Relaxed crystal structures

K2SiN2 (I-42d), relaxed in r2SCAN:
{"group": "I-42d", "cell": {"a": 5.778, "c": 8.154}, "sites": [["Si", "4a", 0, 0, 0], ["N", "8d", 0.0081, 0.25, 0.125], ["K", "8d", 0.5308, 0.25, 0.125]]}
